Relaxed point defects in BaSrBiInS5 (Cmc21)

Each is one defect in a periodic cell, named by the atoms that it adds and removes. Nearby atoms may have rearranged, and its site needn't be the most stable one. Unless it was free, the lattice is the bulk crystal's, which may come from another functional.

Sr in place of one S atom (Ba6Bi6In6S29Sr7, charge +3, atomic moments summing to 0.6 μB), loosely relaxed in r2SCAN+rVV10:
54
Lattice="-6.1407 -9.0584 0 6.1407 -9.0584 0 0 0 12.6518" pbc="T T T"
Ba -2.097 -6.984 0.013
Ba 2.101 -6.988 0.015
Ba 0.002 -16.131 0.057
S -1.91 -3.838 0.209
S 1.904 -3.842 0.21
S 2.145 -9.856 1.4
S -2.14 -9.845 1.394
Bi -2.007 -12.825 1.721
Bi 2.007 -12.834 1.724
S 0.005 -0.99 1.814
Bi -0.004 -3.759 2.125
In 0.003 -9.298 2.516
S -4.252 -6.312 2.539
S 4.259 -6.301 2.539
S 0.004 -6.765 2.589
In -3.933 -10.031 3.075
In 3.941 -10.036 3.076
S -2.182 -3.318 4.014
S 2.186 -3.319 4.004
Sr 0.002 -13.275 4.306
S -0.008 -10.438 4.626
Sr -2.17 -6.39 4.711
Sr 2.178 -6.385 4.707
Sr 0.003 -16.348 5.056
S -3.839 -8.879 5.174
S 3.841 -8.876 5.17
Ba -0.003 -2.088 6.287
S -1.838 -14.184 6.423
S 1.85 -14.177 6.421
S 0.005 -5.214 6.459
Ba -2.197 -11.013 6.641
Ba 2.188 -11 6.642
S 0.005 -17.303 7.954
S -2.016 -8.16 7.965
S 2.029 -8.152 7.967
Bi -1.991 -5.138 8.418
Bi 2.001 -5.135 8.423
Bi 0.008 -14.159 8.463
S -4.212 -11.629 8.845
S -0.002 -11.567 8.833
S 4.207 -11.632 8.841
In -4.085 -8.062 9.357
In 0.005 -8.106 9.393
In 4.097 -8.058 9.359
S -2.122 -14.739 10.323
S 2.134 -14.742 10.321
S 0.004 -5.667 10.259
Sr -2.078 -11.326 11.019
Sr 2.082 -11.329 11.018
Sr 0 -2.241 11.085
S -4.11 -9.172 11.486
S 0.001 -9.164 11.55
S 4.107 -9.172 11.486
S 0.004 -12.964 12.59

Sr in place of one S atom (Ba6Bi6In6S29Sr7, charge +1, atomic moments summing to 0.6 μB), loosely relaxed in r2SCAN+rVV10:
54
Lattice="-6.1407 -9.0584 0 6.1407 -9.0584 0 0 0 12.6518" pbc="T T T"
Ba -0.001 -16.122 0.005
S -0.004 -12.914 0.113
S 1.978 -3.864 0.147
S -1.975 -3.867 0.154
S -2.08 -9.829 1.698
S 2.068 -9.834 1.692
S 0.002 -0.848 1.663
Bi -2.089 -12.859 1.924
Bi 2.08 -12.865 1.929
Bi -0.004 -3.934 2.042
S -4.021 -6.424 2.337
S 4.018 -6.42 2.328
S -0.002 -6.528 2.443
In -4.132 -10.027 3.078
In 4.125 -10.029 3.062
In -0.004 -9.854 3.056
S 0.004 -12.283 3.936
S -2.109 -3.352 4.014
S 2.114 -3.355 4.018
Sr -0.008 -15.131 4.221
Sr -2.068 -6.703 4.743
Sr 2.06 -6.698 4.734
S -4.14 -8.889 5.213
S 0.001 -8.861 5.245
S 4.135 -8.879 5.189
Ba 0.005 -2.387 6.25
Ba -2.035 -11.114 6.343
Ba 2.043 -11.107 6.343
S 0.003 -5.379 6.524
S -1.895 -14.414 6.554
S 1.897 -14.412 6.554
Sr -0.016 -16.8 6.843
S -2.077 -8.31 8.102
S 2.073 -8.308 8.092
Bi -2.056 -5.278 8.433
Bi 2.079 -5.284 8.434
Bi 0.018 -14.123 8.717
S -4.11 -11.697 8.702
S 4.122 -11.685 8.702
S 0.004 -11.601 8.797
In 0.001 -8.191 9.413
In -4.266 -8.18 9.466
In 4.261 -8.232 9.468
S 0.001 -5.75 10.305
S -2.106 -14.728 10.443
S 2.127 -14.681 10.451
Sr -2.093 -11.39 11.026
Sr 2.094 -11.396 11.039
Sr 0.005 -2.326 11.034
S -4.074 -9.261 11.641
S -0.001 -9.297 11.562
S 4.069 -9.275 11.658
Ba -2.016 -7.068 12.636
Ba 2.015 -7.063 12.632

Sr in place of one S atom (Ba6Bi6In6S29Sr7, charge -1, atomic moments summing to 0.7 μB), loosely relaxed in r2SCAN+rVV10:
54
Lattice="-6.1407 -9.0584 0 6.1407 -9.0584 0 0 0 12.6518" pbc="T T T"
S 0.013 -12.893 0.154
S -1.985 -3.841 0.195
S 1.958 -3.846 0.197
S -2.078 -9.805 1.65
S 0.009 -0.838 1.63
S 2.083 -9.815 1.668
Bi 2.09 -12.851 1.945
Bi -2.095 -12.848 1.933
Bi -0.008 -3.94 2.082
S -4.026 -6.416 2.329
S 4.026 -6.407 2.301
S -0.025 -6.535 2.433
In -4.123 -10.005 3.046
In 4.14 -10.003 3.05
In -0.003 -9.786 3.019
S -0.011 -12.215 3.936
S -2.088 -3.301 4.05
S 2.105 -3.33 4.024
Sr -0.026 -15.048 4.226
Sr -2.068 -6.659 4.832
Sr 2.064 -6.652 4.785
S -4.083 -8.899 5.182
S 0.017 -8.844 5.23
S 4.161 -8.83 5.153
Ba -2.005 -11.136 6.346
Ba 2.071 -11.086 6.378
Ba 0.045 -2.297 6.356
S -1.933 -14.4 6.544
S 1.9 -14.368 6.531
S 0.018 -5.311 6.541
Sr 0.04 -16.707 6.79
S -2.068 -8.116 8.05
S 2.095 -8.194 8.074
Bi 2.012 -5.395 8.515
Bi -2.118 -5.312 8.545
S -4.039 -11.729 8.728
S 4.131 -11.605 8.709
S 0.003 -11.302 8.733
Bi -0.073 -14.322 8.892
In -4.375 -8.996 9.048
In -0.013 -8.749 9.196
In 4.435 -8.277 9.357
S -0.026 -5.596 10.35
S 2.098 -14.459 10.526
S -2.171 -14.537 10.587
Sr -2.057 -11.427 11.044
Sr 2.082 -11.378 10.988
Sr -0.02 -2.41 11.032
S -4.081 -9.281 11.506
S -0.01 -9.232 11.586
S 4.074 -9.235 11.611
Ba -2.062 -7.048 12.486
Ba 0.029 -16.124 12.552
Ba 2.001 -7.046 12.561

Sr in place of one In atom (Ba6Bi6In5S30Sr7, charge -1), loosely relaxed in r2SCAN+rVV10:
54
Lattice="-6.1407 -9.0584 0 6.1407 -9.0584 0 0 0 12.6518" pbc="T T T"
Ba 0 -16.112 0.055
S -0.002 -12.922 0.191
S -2 -3.963 0.154
S 1.992 -3.964 0.153
S -2.378 -10.036 1.405
S 2.373 -10.034 1.409
S -0.002 -0.944 1.587
Bi -0.004 -3.949 2.006
Bi -2.037 -12.928 2.102
Bi 2.027 -12.925 2.103
S 0 -6.618 2.424
S -4.077 -6.504 2.441
S 4.076 -6.507 2.44
Sr -0.004 -9.68 2.789
In -4.156 -10.026 3.034
In 4.152 -10.023 3.037
S -0.004 -12.446 4.013
S -2.043 -3.34 4.041
S 2.041 -3.342 4.04
Sr -0.001 -15.648 4.703
Sr -2.033 -6.696 4.818
Sr 2.031 -6.695 4.816
S -4.11 -8.861 5.148
S 4.115 -8.858 5.15
S 0.003 -8.808 5.414
Ba -2.025 -11.03 6.316
Ba 2.029 -11.028 6.317
Ba 0.001 -1.988 6.329
S -2.054 -14.216 6.521
S 2.06 -14.216 6.52
S 0.004 -5.134 6.531
S 0.002 -17.208 7.875
S -2.076 -8.204 7.969
S 2.08 -8.204 7.971
Bi 0.005 -14.165 8.396
Bi -2.045 -5.142 8.4
Bi 2.054 -5.141 8.399
S -4.094 -11.61 8.758
S 0 -11.58 8.785
S 4.093 -11.612 8.758
In 0.001 -8.153 9.344
In -4.136 -8.078 9.328
In 4.141 -8.077 9.328
S 0.004 -5.791 10.338
S -2.014 -14.773 10.354
S 2.024 -14.771 10.353
Sr -2.085 -11.435 11.114
Sr 2.083 -11.433 11.113
Sr -0.002 -2.413 11.057
S -4.168 -9.238 11.42
S 4.161 -9.237 11.42
S -0.004 -9.269 11.507
Ba -2.094 -7.105 12.642
Ba 2.091 -7.105 12.642

Bi in place of one S atom (Ba6Bi7In6S29Sr6, charge -1), loosely relaxed in r2SCAN+rVV10:
54
Lattice="-6.1407 -9.0584 0 6.1407 -9.0584 0 0 0 12.6518" pbc="T T T"
Ba -2.02 -7.039 0.002
Ba 2.018 -7.036 0
S -0.001 -12.939 0.136
S -2.022 -3.854 0.148
S 2.017 -3.852 0.149
S -2.011 -9.885 1.635
S 2.013 -9.885 1.633
S 0 -0.827 1.622
Bi -2.047 -12.928 1.993
Bi 2.042 -12.93 1.995
Bi -0.005 -3.879 2.012
S -4.093 -6.467 2.384
S 0 -6.47 2.43
S 4.092 -6.466 2.382
In -4.077 -9.986 3.002
In 4.075 -9.985 3.002
In 0 -9.998 3.07
S 0.001 -12.394 3.994
S -2.086 -3.316 3.973
S 2.085 -3.318 3.973
Sr -0.002 -15.616 4.628
Sr -2.057 -6.665 4.727
Sr 2.054 -6.665 4.727
S -4.104 -8.848 5.116
S 4.104 -8.847 5.116
S 0.001 -8.844 5.177
Ba 0.001 -2.246 6.17
Ba -2.052 -11.024 6.371
Ba 2.054 -11.02 6.373
S -2.058 -14.188 6.489
S 2.067 -14.184 6.479
S 0.003 -5.305 6.497
Bi 0.007 -17.325 7.644
S -2.013 -8.23 8.03
S 2.02 -8.223 8.031
Bi 0.009 -14.308 8.352
Bi -2.064 -5.212 8.413
Bi 2.068 -5.205 8.413
S 4.129 -11.661 8.722
S -4.138 -11.649 8.715
S -0.002 -11.511 8.723
In 0.003 -8.215 9.408
In -4.049 -8.146 9.488
In 4.056 -8.136 9.486
S 0.003 -5.771 10.345
S -2.093 -14.72 10.394
S 2.103 -14.728 10.4
Sr -2.036 -11.456 10.977
Sr 2.035 -11.455 10.979
Sr -0.002 -2.299 11.006
S -4.019 -9.274 11.637
S -0.004 -9.278 11.571
S 4.012 -9.27 11.631
Ba 0 -16.121 12.608

Bi in place of one In atom (Ba6Bi7In5S30Sr6, charge +1, atomic moments summing to 0.7 μB), relaxed in r2SCAN+rVV10:
54
Lattice="-6.1407 -9.0584 0 6.1407 -9.0584 0 0 0 12.6518" pbc="T T T"
Ba 0 -16.122 0.007
S -0.002 -12.929 0.176
S -2.062 -3.894 0.175
S 2.055 -3.896 0.176
S -2.279 -9.917 1.506
S 2.278 -9.922 1.506
S -0.001 -0.913 1.605
Bi -2.066 -12.958 2.032
Bi 2.056 -12.961 2.032
Bi -0.004 -3.936 2.051
S -0.001 -6.591 2.419
S -4.108 -6.479 2.434
S 4.107 -6.474 2.435
Bi 0 -9.769 2.896
In -4.172 -10.026 3.078
In 4.169 -10.028 3.079
S -0.001 -12.175 3.996
S -2.022 -3.348 4.016
S 2.018 -3.348 4.014
Sr -2.079 -6.603 4.747
Sr 2.075 -6.603 4.745
Sr -0.002 -15.777 4.759
S -4.072 -8.863 5.174
S 4.073 -8.862 5.175
S 0.001 -8.804 5.257
Ba -2.064 -11.068 6.367
Ba 2.065 -11.069 6.367
Ba 0 -2.016 6.354
S -2.017 -14.225 6.484
S 2.02 -14.225 6.484
S 0.002 -5.182 6.505
S 0.003 -17.279 7.941
S -2.034 -8.235 7.978
S 2.04 -8.233 7.979
Bi 0.004 -14.22 8.381
Bi -2.044 -5.169 8.378
Bi 2.053 -5.167 8.377
S -0.001 -11.622 8.748
S -4.103 -11.636 8.754
S 4.102 -11.638 8.754
In -4.101 -8.13 9.358
In 0.002 -8.136 9.401
In 4.107 -8.13 9.359
S -2.045 -14.809 10.333
S 2.05 -14.81 10.333
S 0.002 -5.737 10.333
Sr -2.048 -11.456 11.022
Sr 2.048 -11.456 11.023
Sr 0 -2.404 11.037
S -4.112 -9.278 11.478
S -0.002 -9.27 11.535
S 4.108 -9.278 11.479
Ba -2.074 -7.052 12.622
Ba 2.073 -7.054 12.624

In in place of one S atom (Ba6Bi6In7S29Sr6, charge +1), relaxed in r2SCAN+rVV10:
54
Lattice="-6.1407 -9.0584 0 6.1407 -9.0584 0 0 0 12.6518" pbc="T T T"
Ba -2.001 -7.087 0.002
Ba 1.992 -7.115 0.019
S 0.004 -13.028 0.139
S -2.04 -3.895 0.214
S 2 -3.933 0.184
S -0.006 -0.813 1.712
S -1.91 -9.979 1.753
S 1.899 -9.981 1.763
Bi -1.989 -13.124 1.995
Bi 1.98 -13.117 1.997
Bi 0.004 -3.899 2.091
S -4.043 -6.654 2.294
S 4.035 -6.66 2.297
S -0.009 -6.486 2.424
In -4.019 -10.071 3.022
In 4.012 -10.085 3.029
In -0.01 -10.133 3.428
S -2.096 -3.364 4.024
S 2.101 -3.36 4.012
Sr -0.011 -16.118 4.475
In -0.023 -12.884 4.453
Sr -2.069 -6.607 4.662
Sr 2.053 -6.623 4.663
S -4.041 -8.89 5.153
S 4.027 -8.898 5.157
S -0.01 -8.652 5.354
S -1.796 -14.056 6.133
S 1.753 -14.049 6.101
Ba -0.003 -1.981 6.28
S 0.009 -5.102 6.446
Ba -2.1 -10.862 6.506
Ba 2.079 -10.865 6.508
S -0.001 -17.262 7.983
S -2.088 -8.108 7.972
S 2.085 -8.098 7.972
Bi -0.004 -14.192 8.266
Bi -2.013 -5.078 8.314
Bi 2.013 -5.062 8.316
S -4.144 -11.572 8.797
S -0.009 -11.608 8.792
S 4.135 -11.586 8.793
In -0.002 -8.148 9.308
In -4.106 -8.097 9.406
In 4.103 -8.09 9.406
S -0.023 -5.649 10.118
S -2.074 -14.726 10.232
S 2.083 -14.73 10.233
Sr -2.055 -11.478 11.092
Sr 2.043 -11.475 11.085
Sr -0.007 -2.334 11.12
S -0.011 -9.252 11.445
S -4.062 -9.251 11.526
S 4.048 -9.253 11.52
Ba -0.008 -16.173 12.602

In in place of one S atom (Ba6Bi6In7S29Sr6, charge +3), loosely relaxed in r2SCAN+rVV10:
54
Lattice="-6.1407 -9.0584 0 6.1407 -9.0584 0 0 0 12.6518" pbc="T T T"
Ba 0.004 -16.142 0.009
S 0.007 -12.988 0.173
S -2.076 -3.884 0.243
S 2.069 -3.904 0.233
S -2.056 -9.971 1.52
S 2.06 -9.983 1.531
S 0.006 -1.011 1.697
Bi -2.062 -13.006 1.979
Bi 2.062 -13.015 1.987
Bi -0.005 -3.844 2.149
S -4.086 -6.544 2.417
S 4.097 -6.535 2.421
S 0.003 -6.68 2.465
In 0.002 -9.271 2.686
In 4.012 -10.052 3.045
In -4.001 -10.039 3.043
S -2.043 -3.351 4.025
S 2.052 -3.344 4.017
In -0.006 -12.889 4.569
Sr 0.002 -16.148 4.69
Sr -2.065 -6.674 4.777
Sr 2.07 -6.675 4.773
S -0.004 -9.277 5.089
S -4.023 -8.912 5.171
S 4.027 -8.914 5.166
S -1.799 -14.078 6.21
S 1.801 -14.065 6.194
Ba -0.003 -2.034 6.323
S 0.011 -5.194 6.446
Ba -2.201 -10.938 6.584
Ba 2.196 -10.925 6.593
S 0.006 -17.216 7.902
S -2.05 -8.12 7.938
S 2.064 -8.104 7.939
Bi 0.009 -14.163 8.343
Bi -1.994 -5.107 8.38
Bi 1.993 -5.097 8.389
S -0.002 -11.559 8.786
S -4.183 -11.6 8.854
S 4.186 -11.612 8.852
In 0.006 -8.167 9.322
In -4.113 -8.077 9.349
In 4.127 -8.071 9.351
S -2.073 -14.722 10.248
S 2.094 -14.727 10.249
S -0.008 -5.657 10.18
Sr -2.041 -11.417 11.08
Sr 2.045 -11.417 11.079
Sr 0.002 -2.308 11.139
S -4.093 -9.212 11.472
S 0.001 -9.199 11.49
S 4.094 -9.213 11.469
Ba -2.072 -7.053 12.624
Ba 2.079 -7.066 12.63

In in place of one S atom (Ba6Bi6In7S29Sr6, charge +5), loosely relaxed in r2SCAN+rVV10:
54
Lattice="-6.1407 -9.0584 0 6.1407 -9.0584 0 0 0 12.6518" pbc="T T T"
S 0.002 -13.008 0.158
S -2.277 -3.919 0.345
S 2.213 -3.919 0.304
S 2.1 -10.069 1.427
S -2.127 -10.026 1.411
S -0.013 -1.086 1.706
Bi 1.926 -13.053 2.033
Bi -2.004 -13.035 2.017
Bi -0.024 -3.813 2.203
In -0.01 -9.367 2.447
S -4.109 -6.557 2.401
S 4.114 -6.548 2.387
S 0.01 -6.867 2.616
In 3.957 -10.06 3.033
In -3.981 -10.046 3.022
S -2.022 -3.369 4.005
S 1.993 -3.359 3.994
Sr 0.004 -16.177 4.675
S 0.009 -10.363 4.73
Sr -2.129 -6.507 4.74
Sr 2.162 -6.472 4.736
In 0.115 -12.794 4.763
S -3.937 -8.889 5.125
S 3.937 -8.879 5.121
S -1.682 -13.981 5.992
S 1.834 -13.972 6.119
Ba -0.012 -1.992 6.318
S 0.019 -5.162 6.479
Ba -2.314 -10.945 6.712
Ba 2.284 -10.848 6.778
S -0.012 -17.187 7.846
S -2.028 -8.09 7.92
S 2.01 -8.024 7.956
Bi -0.003 -14.141 8.39
Bi -1.995 -5.07 8.405
Bi 1.887 -5.054 8.469
S -0.017 -11.547 8.808
S -4.279 -11.575 8.94
S 4.242 -11.616 8.948
In -4.132 -8.09 9.303
In 4.123 -8.046 9.325
In -0.027 -8.17 9.366
S -2.007 -14.687 10.214
S 2.035 -14.709 10.197
S -0.059 -5.601 10.248
Sr -2.06 -11.392 11.091
Sr 2.032 -11.394 11.103
Sr -0.011 -2.276 11.25
S -4.107 -9.181 11.444
S 4.08 -9.185 11.441
S -0.01 -9.182 11.534
Ba -0.011 -16.152 12.611
Ba -2.111 -7.073 12.639
Ba 2.097 -7.074 12.647

In in place of one S atom (Ba6Bi6In7S29Sr6, charge -1), loosely relaxed in r2SCAN+rVV10:
54
Lattice="-6.1407 -9.0584 0 6.1407 -9.0584 0 0 0 12.6518" pbc="T T T"
S -2.073 -3.884 0.149
S 0.013 -12.934 0.2
S 2.052 -3.878 0.161
S 0.004 -0.732 1.643
S -2.07 -9.806 1.712
S 2.105 -9.772 1.762
Bi -2.066 -12.896 2.033
Bi 2.079 -12.884 2.026
Bi -0.005 -3.861 2.031
S -4.075 -6.426 2.373
S -0.007 -6.434 2.398
S 4.087 -6.442 2.379
In -4.14 -9.879 3.097
In 0.004 -9.928 3.057
In 4.182 -9.853 3.145
S -0.011 -12.316 4.014
S -2.008 -3.201 4.005
S 2.021 -3.232 3.981
Sr 0.01 -15.395 4.569
Sr -2.045 -6.642 4.731
Sr 2.041 -6.622 4.714
S 0.013 -8.808 5.175
S -4.234 -8.765 5.266
S 4.289 -8.731 5.339
Ba -2.048 -10.977 6.338
S -2.172 -14.111 6.405
S 2.159 -14.092 6.393
Ba 2.076 -10.96 6.36
Ba 0.023 -2.256 6.362
S -0.002 -5.296 6.489
In -0.03 -16.999 7.551
S -1.978 -8.113 7.963
S 1.953 -8.136 7.996
Bi 0.01 -14.214 8.272
Bi -2.113 -5.318 8.433
Bi 2.113 -5.338 8.433
S -0.006 -11.203 8.736
S -4.07 -11.625 8.759
S 4.09 -11.603 8.767
In -4.108 -8.848 9.122
In 4.092 -8.696 9.234
In -0.024 -8.533 9.389
S -1.965 -14.783 10.244
S 1.939 -14.822 10.215
S -0.009 -5.854 10.318
Sr -2.021 -11.534 11.029
Sr 2.018 -11.509 11.013
Sr -0.007 -2.413 11.065
S -4.043 -9.319 11.534
S 4.014 -9.317 11.6
S -0.003 -9.304 11.692
Ba 0 -16.12 12.484
Ba -2.07 -7.053 12.547
Ba 2.048 -7.041 12.568

In in place of one S atom (Ba6Bi6In7S29Sr6, charge -3), loosely relaxed in r2SCAN+rVV10:
54
Lattice="-6.1407 -9.0584 0 6.1407 -9.0584 0 0 0 12.6518" pbc="T T T"
S -0.008 -12.959 0.179
S -2.041 -3.846 0.208
S 2.036 -3.842 0.213
S -1.974 -9.926 1.592
S 1.966 -9.928 1.566
S -0.003 -0.827 1.6
Bi -2.06 -12.936 2.035
Bi 2.057 -12.936 2.035
Bi -0.005 -3.855 2.076
S -4.079 -6.492 2.382
S -0.001 -6.458 2.447
S 4.079 -6.496 2.381
In 0.003 -10.004 3.044
In -4.067 -9.891 2.98
In 4.05 -9.876 2.973
S 0.003 -12.378 4.042
S -2.079 -3.255 3.988
S 2.069 -3.261 3.993
Sr 0 -15.529 4.636
Sr -2.06 -6.661 4.806
Sr 2.064 -6.657 4.812
S -4.188 -8.824 5.15
S 0.009 -8.86 5.159
S 4.207 -8.822 5.152
Ba 0.005 -2.207 6.237
Ba -2.082 -11.011 6.367
Ba 2.097 -11.003 6.368
S -2.091 -14.16 6.48
S 2.102 -14.153 6.462
S -0.001 -5.276 6.509
In -0.016 -17.261 7.48
S -2.017 -8.098 7.987
S 2.014 -8.103 8
Bi 0.042 -14.513 8.319
Bi -2.035 -5.243 8.525
Bi 2.059 -5.237 8.519
S 0.002 -11.303 8.703
S -4.099 -11.592 8.756
S 4.105 -11.606 8.759
In -0.007 -8.795 9.166
In -4.197 -8.429 9.347
In 4.188 -8.353 9.379
S -2.115 -14.69 10.426
S 2.114 -14.685 10.433
S 0.004 -5.528 10.4
Sr -2.035 -11.497 11.032
Sr 2.035 -11.499 11.028
Sr -0.002 -2.361 11.029
S -0.009 -9.209 11.547
S -3.986 -9.296 11.658
S 3.978 -9.293 11.659
Ba 0 -16.146 12.511
Ba -2.021 -7.017 12.568
Ba 2.009 -7.013 12.571

In in place of one S atom (Ba6Bi6In7S29Sr6, charge +2, atomic moments summing to 0.5 μB), relaxed in r2SCAN+rVV10:
54
Lattice="-6.1407 -9.0584 0 6.1407 -9.0584 0 0 0 12.6518" pbc="T T T"
S 0.004 -13.03 0.157
S -2.053 -3.873 0.268
S 2.049 -3.89 0.26
S -2.013 -9.983 1.57
S 2.016 -9.995 1.578
S 0.003 -0.991 1.704
Bi -1.977 -13.061 2.034
Bi 1.975 -13.069 2.034
Bi -0.001 -3.844 2.1
S -4.066 -6.601 2.365
S 0.002 -6.636 2.4
S 4.073 -6.593 2.368
In 0.002 -9.229 2.784
In -3.998 -10.061 3.045
In 4.003 -10.071 3.046
S -2.092 -3.352 4.038
S 2.099 -3.346 4.034
Sr 0 -16.103 4.618
In 0.006 -12.803 4.667
Sr -2.065 -6.638 4.751
Sr 2.067 -6.641 4.751
S -4.03 -8.898 5.159
S -0.001 -8.911 5.162
S 4.034 -8.901 5.156
S -1.823 -14.142 6.236
S 1.834 -14.135 6.235
Ba 0 -2.015 6.305
Ba -2.127 -10.911 6.522
Ba 2.126 -10.902 6.534
S 0.009 -5.156 6.451
S 0.005 -17.244 7.929
S -2.055 -8.124 7.947
S 2.068 -8.111 7.949
Bi 0.005 -14.183 8.327
Bi -2.011 -5.105 8.349
Bi 2.015 -5.094 8.356
S -4.149 -11.596 8.816
S -0.001 -11.587 8.804
S 4.153 -11.609 8.816
In 0.005 -8.148 9.324
In -4.107 -8.099 9.362
In 4.118 -8.091 9.364
S -0.002 -5.654 10.171
S -2.081 -14.744 10.262
S 2.097 -14.749 10.26
Sr -2.043 -11.446 11.091
Sr 2.047 -11.447 11.09
Sr 0.002 -2.352 11.103
S -4.087 -9.246 11.482
S 0 -9.216 11.477
S 4.087 -9.247 11.478
Ba 0.001 -16.183 12.641
Ba -2.061 -7.051 12.602
Ba 2.066 -7.061 12.608

In in place of one S atom (Ba6Bi6In7S29Sr6, charge +4, atomic moments summing to 0.6 μB), relaxed in r2SCAN+rVV10:
54
Lattice="-6.1407 -9.0584 0 6.1407 -9.0584 0 0 0 12.6518" pbc="T T T"
S -0.005 -13.005 0.166
S -2.134 -3.905 0.299
S 2.119 -3.914 0.291
S -2.115 -10.015 1.424
S 2.102 -10.034 1.434
S -0.006 -1.08 1.721
Bi 1.983 -13.053 2.011
Bi -2.013 -13.036 2.01
Bi -0.013 -3.818 2.191
S -4.099 -6.57 2.385
S 4.096 -6.554 2.384
In -0.006 -9.363 2.498
S -0.001 -6.852 2.616
In 3.961 -10.05 3.044
In -3.974 -10.043 3.038
S -2.043 -3.346 4.03
S 2.032 -3.34 4.03
In 0.016 -12.816 4.618
Sr -0.005 -16.126 4.672
Sr -2.158 -6.483 4.747
Sr 2.157 -6.469 4.742
S -0.009 -10.312 4.779
S -3.963 -8.874 5.138
S 3.95 -8.871 5.136
S -1.745 -13.989 6.122
S 1.777 -13.978 6.149
Ba -0.013 -1.993 6.317
S 0.001 -5.169 6.46
Ba -2.299 -10.938 6.713
Ba 2.276 -10.907 6.733
S -0.005 -17.19 7.858
S -2.032 -8.09 7.924
S 2.022 -8.064 7.934
Bi -0.004 -14.132 8.363
Bi -1.982 -5.084 8.409
Bi 1.943 -5.07 8.427
S -0.01 -11.547 8.824
S -4.263 -11.596 8.934
S 4.239 -11.617 8.935
In -4.126 -8.071 9.316
In 4.118 -8.055 9.319
In -0.01 -8.164 9.351
S -2.062 -14.704 10.227
S 2.064 -14.711 10.224
S -0.013 -5.638 10.215
Sr -2.065 -11.408 11.103
Sr 2.048 -11.409 11.108
Sr -0.009 -2.289 11.231
S -4.104 -9.186 11.446
S 4.083 -9.185 11.441
S -0.008 -9.194 11.516
Ba -0.005 -16.15 12.623
Ba -2.093 -7.063 12.629
Ba 2.079 -7.069 12.639

In in place of one S atom (Ba6Bi6In7S29Sr6, charge -2, atomic moments summing to 0.6 μB), loosely relaxed in r2SCAN+rVV10:
54
Lattice="-6.1407 -9.0584 0 6.1407 -9.0584 0 0 0 12.6518" pbc="T T T"
S -0.003 -12.955 0.185
S -2.064 -3.861 0.193
S 2.058 -3.859 0.197
S 0 -0.788 1.626
S -2.025 -9.868 1.659
S 2.026 -9.866 1.652
Bi -2.065 -12.918 2.042
Bi 2.062 -12.916 2.042
Bi -0.004 -3.862 2.057
S -4.073 -6.473 2.382
S 4.076 -6.477 2.382
S -0.003 -6.447 2.43
In 0.002 -9.973 3.052
In -4.107 -9.883 3.051
In 4.106 -9.867 3.053
S 0.001 -12.349 4.036
S -2.046 -3.234 3.994
S 2.043 -3.245 3.995
Sr 0.001 -15.481 4.604
Sr -2.054 -6.65 4.78
Sr 2.055 -6.645 4.781
S -4.213 -8.793 5.223
S 0.007 -8.839 5.169
S 4.231 -8.786 5.236
Ba 0.007 -2.221 6.3
S -2.105 -14.137 6.441
S 2.112 -14.127 6.422
Ba -2.072 -10.999 6.353
Ba 2.087 -10.99 6.36
S 0.002 -5.273 6.505
In -0.016 -17.173 7.544
S -1.978 -8.108 7.974
S 1.971 -8.113 7.988
Bi 0.033 -14.408 8.24
Bi -2.044 -5.26 8.505
Bi 2.057 -5.258 8.499
S -0.001 -11.312 8.716
S -4.08 -11.601 8.76
S 4.088 -11.614 8.762
In -0.009 -8.801 9.219
In -4.116 -8.55 9.291
In 4.107 -8.435 9.339
S -2.06 -14.798 10.342
S 2.053 -14.806 10.336
S 0.001 -5.559 10.378
Sr -2.031 -11.522 11.039
Sr 2.033 -11.518 11.028
Sr -0.004 -2.403 11.029
S -4.002 -9.326 11.624
S 3.993 -9.318 11.632
S -0.006 -9.24 11.594
Ba 0.002 -16.147 12.518
Ba -2.038 -7.027 12.554
Ba 2.024 -7.024 12.564

In in place of one Ba atom (Ba5Bi6In7S30Sr6, charge +1), loosely relaxed in r2SCAN+rVV10:
54
Lattice="-6.1407 -9.0584 0 6.1407 -9.0584 0 0 0 12.6518" pbc="T T T"
S 0.007 -13.423 0.044
S -2.043 -3.836 0.146
S 2.047 -3.838 0.144
In 0.004 -16.507 0.546
S -2.011 -9.957 1.561
S 2.022 -9.962 1.558
S 0.007 -0.816 1.685
Bi -1.979 -13.017 1.945
Bi 1.98 -13.022 1.946
Bi 0.002 -3.924 2.055
S -4.249 -6.632 2.234
S 4.26 -6.627 2.234
S 0.002 -6.498 2.389
In -4.016 -10.048 3.03
In 0.006 -10.006 3.019
In 4.023 -10.047 3.031
S 0.003 -12.399 3.933
S -2.076 -3.354 3.957
S 2.092 -3.362 3.954
Sr -2.032 -6.67 4.741
Sr 2.036 -6.664 4.735
Sr 0.002 -15.773 4.768
S -4.066 -8.873 5.138
S 0.007 -8.862 5.147
S 4.073 -8.868 5.137
Ba -2.049 -11.047 6.335
Ba 2.058 -11.045 6.335
Ba 0.001 -2.003 6.32
S -2.035 -14.219 6.44
S 2.046 -14.218 6.441
S 0.007 -5.175 6.407
S 0.008 -17.234 7.95
S -2.092 -8.214 8.047
S 2.107 -8.215 8.054
Bi 0.008 -14.164 8.334
Bi -2.039 -5.122 8.361
Bi 2.058 -5.115 8.359
S 0.003 -11.575 8.728
S -4.102 -11.545 8.781
S 4.104 -11.549 8.787
In 0.006 -8.121 9.382
In -4.16 -7.984 9.429
In 4.177 -7.976 9.431
S -2.106 -14.632 10.25
S 2.117 -14.64 10.249
S 0.008 -5.728 10.302
Sr -2.043 -11.488 11.008
Sr 2.046 -11.498 11.007
Sr 0.004 -2.339 11.063
S 0.002 -9.289 11.505
S -4.351 -8.96 11.656
S 4.366 -8.949 11.66
Ba -2.057 -7.006 12.593
Ba 2.063 -7.008 12.596
